Relaxed structures from a DFT study of WF6 adsorbed on bare Co(0001)

They can include metastable forms and reference structures, such as a clean host or a free molecule. Learned potentials proposed many of the starting structures, and made any amorphous part.

A slab (Co64F6W, net moment 115.4 μB), relaxed in r2SCAN+rVV10 with the first 32 atoms held:
71
Lattice="9.8533 0 0 -4.9267 8.5332 0 0 0 27" pbc="T T F"
Co 0 1.422 5
Co 2.463 1.422 5
Co 4.927 1.422 5
Co 7.39 1.422 5
Co -1.232 3.555 5
Co 1.232 3.555 5
Co 3.695 3.555 5
Co 6.158 3.555 5
Co -2.463 5.689 5
Co 0 5.689 5
Co 2.463 5.689 5
Co 4.927 5.689 5
Co -3.695 7.822 5
Co -1.232 7.822 5
Co 1.232 7.822 5
Co 3.695 7.822 5
Co 1.232 0.711 7.001
Co 3.695 0.711 7.001
Co 6.158 0.711 7.001
Co 8.622 0.711 7.001
Co 0 2.844 7.001
Co 2.463 2.844 7.001
Co 4.927 2.844 7.001
Co 7.39 2.844 7.001
Co -1.232 4.978 7.001
Co 1.232 4.978 7.001
Co 3.695 4.978 7.001
Co 6.158 4.978 7.001
Co -2.463 7.111 7.001
Co 0 7.111 7.001
Co 2.463 7.111 7.001
Co 4.927 7.111 7.001
Co 2.421 1.445 9.037
Co 7.349 1.395 9.048
Co -1.243 3.596 9.016
Co 2.429 5.714 9.026
Co -3.728 7.849 9.038
Co -1.271 7.843 9.037
Co -0.064 1.454 9.104
Co 4.903 1.454 9.089
Co 1.184 3.576 9.069
Co 3.653 3.575 9.069
Co 6.075 3.602 9.051
Co -2.507 5.689 9.1
Co -0.043 5.707 9.067
Co 4.902 5.716 9.072
Co 1.189 7.843 9.07
Co 3.668 7.855 9.073
Co 7.354 2.857 10.801
Co 1.195 0.731 10.964
Co 3.635 0.713 10.954
Co 2.413 2.857 10.962
Co 1.245 5.022 10.963
Co 3.671 5.016 10.964
Co -2.495 7.124 10.964
Co -0.046 7.115 10.963
Co 2.453 7.127 10.963
Co 4.916 7.143 10.975
Co 6.101 0.693 11.066
Co 8.602 0.74 11.132
Co 0.012 2.88 11.083
Co 4.85 2.859 11.066
Co -1.23 5.023 11.074
Co 6.141 4.999 11.127
F -1.093 3.677 12.701
F 8.386 1.305 13.132
W 6.864 2.583 13.075
F 6.517 4.537 13.134
F 6.096 0.804 13.199
F 4.938 2.805 13.195
F 7.456 2.921 14.816

A slab (Co64F6W, net moment 114.8 μB), relaxed in r2SCAN+rVV10 with the first 32 atoms held:
71
Lattice="9.8533 0 0 -4.9267 8.5332 0 0 0 27" pbc="T T F"
Co 0 1.422 5
Co 2.463 1.422 5
Co 4.927 1.422 5
Co 7.39 1.422 5
Co -1.232 3.555 5
Co 1.232 3.555 5
Co 3.695 3.555 5
Co 6.158 3.555 5
Co -2.463 5.689 5
Co 0 5.689 5
Co 2.463 5.689 5
Co 4.927 5.689 5
Co -3.695 7.822 5
Co -1.232 7.822 5
Co 1.232 7.822 5
Co 3.695 7.822 5
Co 1.232 0.711 7.001
Co 3.695 0.711 7.001
Co 6.158 0.711 7.001
Co 8.622 0.711 7.001
Co 0 2.844 7.001
Co 2.463 2.844 7.001
Co 4.927 2.844 7.001
Co 7.39 2.844 7.001
Co -1.232 4.978 7.001
Co 1.232 4.978 7.001
Co 3.695 4.978 7.001
Co 6.158 4.978 7.001
Co -2.463 7.111 7.001
Co 0 7.111 7.001
Co 2.463 7.111 7.001
Co 4.927 7.111 7.001
Co 4.888 1.444 9.05
Co 7.35 1.443 9.048
Co 6.12 3.58 9.046
Co -2.504 5.709 9.047
Co -0.039 5.711 9.049
Co 2.425 5.711 9.048
Co 4.891 5.709 9.046
Co 3.656 7.842 9.047
Co -0.028 1.449 9.103
Co 2.414 1.451 9.106
Co -1.257 3.57 9.066
Co 1.195 3.565 9.104
Co 3.646 3.571 9.066
Co -1.271 7.843 9.05
Co 1.192 7.844 9.058
Co -3.733 7.857 9.066
Co 3.687 0.714 10.97
Co 6.126 0.725 10.979
Co 8.564 0.713 10.968
Co 4.909 2.862 10.965
Co 7.342 2.863 10.964
Co -1.272 5.008 10.966
Co 1.199 5.024 10.969
Co 3.67 5.008 10.966
Co 6.125 4.995 10.979
Co -2.488 7.115 10.967
Co -0.03 7.13 10.98
Co 2.428 7.13 10.979
Co 4.887 7.114 10.965
Co 1.198 0.696 11.066
Co -0.061 2.877 11.065
Co 2.461 2.88 11.069
F 1.184 0.687 13.198
F -0.076 2.862 13.2
F 2.51 2.907 13.187
W 1.227 2.163 14.449
F 2.584 1.26 15.3
F 1.119 3.788 15.303
F -0.011 1.445 15.632

A slab (Co64F6W, net moment 114.8 μB), relaxed in r2SCAN+rVV10 with the first 32 atoms held:
71
Lattice="9.8533 0 0 -4.9267 8.5332 0 0 0 27" pbc="T T F"
Co 0 1.422 5
Co 2.463 1.422 5
Co 4.927 1.422 5
Co 7.39 1.422 5
Co -1.232 3.555 5
Co 1.232 3.555 5
Co 3.695 3.555 5
Co 6.158 3.555 5
Co -2.463 5.689 5
Co 0 5.689 5
Co 2.463 5.689 5
Co 4.927 5.689 5
Co -3.695 7.822 5
Co -1.232 7.822 5
Co 1.232 7.822 5
Co 3.695 7.822 5
Co 1.232 0.711 7.001
Co 3.695 0.711 7.001
Co 6.158 0.711 7.001
Co 8.622 0.711 7.001
Co 0 2.844 7.001
Co 2.463 2.844 7.001
Co 4.927 2.844 7.001
Co 7.39 2.844 7.001
Co -1.232 4.978 7.001
Co 1.232 4.978 7.001
Co 3.695 4.978 7.001
Co 6.158 4.978 7.001
Co -2.463 7.111 7.001
Co 0 7.111 7.001
Co 2.463 7.111 7.001
Co 4.927 7.111 7.001
Co 4.887 1.444 9.049
Co 3.657 3.581 9.047
Co -2.502 5.712 9.048
Co -0.037 5.712 9.048
Co 2.428 5.709 9.046
Co 4.886 5.71 9.046
Co -3.734 7.845 9.05
Co 1.193 7.844 9.048
Co 2.425 1.445 9.051
Co 7.363 1.449 9.104
Co -0.051 1.45 9.106
Co -1.269 3.566 9.103
Co 1.182 3.571 9.066
Co 6.133 3.57 9.066
Co -1.271 7.845 9.058
Co 3.657 7.857 9.066
Co 1.225 0.716 10.97
Co 3.663 0.727 10.98
Co 6.101 0.716 10.969
Co 2.446 2.864 10.967
Co 4.879 2.864 10.966
Co -1.263 5.026 10.968
Co 1.208 5.01 10.966
Co 3.662 4.997 10.979
Co 6.118 5.01 10.964
Co -2.492 7.132 10.979
Co -0.034 7.132 10.979
Co 2.423 7.117 10.965
Co 4.902 7.117 10.965
Co 8.589 0.695 11.07
Co -0.004 2.88 11.067
Co 7.33 2.88 11.065
F 8.584 0.636 13.184
F -0.013 2.894 13.204
F 7.326 2.895 13.196
W 8.579 2.117 14.45
F 0.182 1.398 15.311
F 7.115 1.392 15.295
F -1.287 3.546 15.636

A slab (Co64F6W, net moment 103.2 μB), relaxed in rev-vdW-DF2 with the first 32 atoms held:
71
Lattice="9.8918 0 0 -4.9459 8.5665 0 0 0 27.1053" pbc="T T F"
Co 0 1.428 5.019
Co 2.473 1.428 5.019
Co 4.946 1.428 5.019
Co 7.419 1.428 5.019
Co -1.237 3.569 5.019
Co 1.237 3.569 5.019
Co 3.709 3.569 5.019
Co 6.182 3.569 5.019
Co -2.473 5.711 5.019
Co 0 5.711 5.019
Co 2.473 5.711 5.019
Co 4.946 5.711 5.019
Co -3.709 7.853 5.019
Co -1.237 7.853 5.019
Co 1.237 7.853 5.019
Co 3.709 7.853 5.019
Co 1.237 0.714 7.028
Co 3.709 0.714 7.028
Co 6.182 0.714 7.028
Co 8.656 0.714 7.028
Co 0 2.855 7.028
Co 2.473 2.855 7.028
Co 4.946 2.855 7.028
Co 7.419 2.855 7.028
Co -1.237 4.997 7.028
Co 1.237 4.997 7.028
Co 3.709 4.997 7.028
Co 6.182 4.997 7.028
Co -2.473 7.139 7.028
Co 0 7.139 7.028
Co 2.473 7.139 7.028
Co 4.946 7.139 7.028
Co 7.427 1.381 9.048
Co -1.203 3.579 9.017
Co 6.156 3.585 9.046
Co 2.487 5.71 9.05
Co -0.002 1.429 9.091
Co 2.482 1.425 9.057
Co 4.969 1.431 9.087
Co 1.244 3.56 9.075
Co 3.718 3.561 9.074
Co -2.464 5.692 9.091
Co 0.005 5.707 9.073
Co 4.968 5.709 9.081
Co -3.7 7.847 9.06
Co -1.227 7.847 9.058
Co 1.242 7.85 9.072
Co 3.727 7.857 9.079
Co 7.422 2.851 10.849
Co 1.252 0.712 10.997
Co 3.693 0.698 10.987
Co 2.464 2.848 10.994
Co -1.209 4.987 11.049
Co 1.277 5.012 10.99
Co 3.711 5.009 10.993
Co -2.461 7.141 10.997
Co -0.005 7.125 10.992
Co 2.49 7.127 10.994
Co 4.966 7.143 11.003
Co 6.166 0.677 11.069
Co 8.676 0.714 11.094
Co 0.012 2.875 11.053
Co 4.912 2.852 11.067
Co 6.199 5.004 11.095
F -0.978 3.71 12.837
F 8.541 1.307 13.126
W 7.034 2.626 13.086
F 6.648 4.592 13.127
F 6.244 0.829 13.209
F 5.085 2.842 13.208
F 7.553 2.924 14.875

A slab (Co64F6W, net moment 105.1 μB), relaxed in vdW-DF2 with the first 32 atoms held:
71
Lattice="10.2031 0 0 -5.1016 8.8362 0 0 0 27.9585" pbc="T T F"
Co 0 1.472 5.178
Co 2.55 1.472 5.178
Co 5.102 1.472 5.178
Co 7.652 1.472 5.178
Co -1.276 3.681 5.178
Co 1.276 3.681 5.178
Co 3.826 3.681 5.178
Co 6.377 3.681 5.178
Co -2.55 5.891 5.178
Co 0 5.891 5.178
Co 2.55 5.891 5.178
Co 5.102 5.891 5.178
Co -3.826 8.1 5.178
Co -1.276 8.1 5.178
Co 1.276 8.1 5.178
Co 3.826 8.1 5.178
Co 1.276 0.736 7.249
Co 3.826 0.736 7.249
Co 6.377 0.736 7.249
Co 8.928 0.736 7.249
Co 0 2.945 7.249
Co 2.55 2.945 7.249
Co 5.102 2.945 7.249
Co 7.652 2.945 7.249
Co -1.276 5.155 7.249
Co 1.276 5.155 7.249
Co 3.826 5.155 7.249
Co 6.377 5.155 7.249
Co -2.55 7.363 7.249
Co 0 7.363 7.249
Co 2.55 7.363 7.249
Co 5.102 7.363 7.249
Co 7.664 1.427 9.344
Co 2.562 1.47 9.341
Co -1.247 3.686 9.323
Co 6.356 3.697 9.342
Co 2.569 5.89 9.33
Co -3.815 8.094 9.344
Co -1.264 8.093 9.341
Co -0.001 1.476 9.381
Co 5.128 1.477 9.371
Co 1.282 3.673 9.361
Co 3.835 3.675 9.358
Co -2.538 5.869 9.382
Co 0.006 5.882 9.362
Co 5.127 5.888 9.368
Co 1.283 8.094 9.357
Co 3.847 8.104 9.366
Co 7.637 2.928 11.234
Co 1.297 0.734 11.337
Co 3.809 0.718 11.326
Co 2.544 2.937 11.333
Co 1.331 5.177 11.33
Co 3.831 5.169 11.335
Co -0.004 7.349 11.333
Co -2.536 7.368 11.338
Co 2.572 7.353 11.334
Co 5.127 7.37 11.346
Co 6.355 0.688 11.401
Co 8.96 0.73 11.438
Co 5.054 2.942 11.396
Co 0.038 2.963 11.405
Co -1.236 5.165 11.407
Co 6.392 5.172 11.436
F -0.978 3.855 13.169
F 8.812 1.398 13.53
W 7.265 2.723 13.556
F 5.291 2.942 13.645
F 6.893 4.712 13.562
F 6.475 0.905 13.668
F 7.925 3.067 15.32
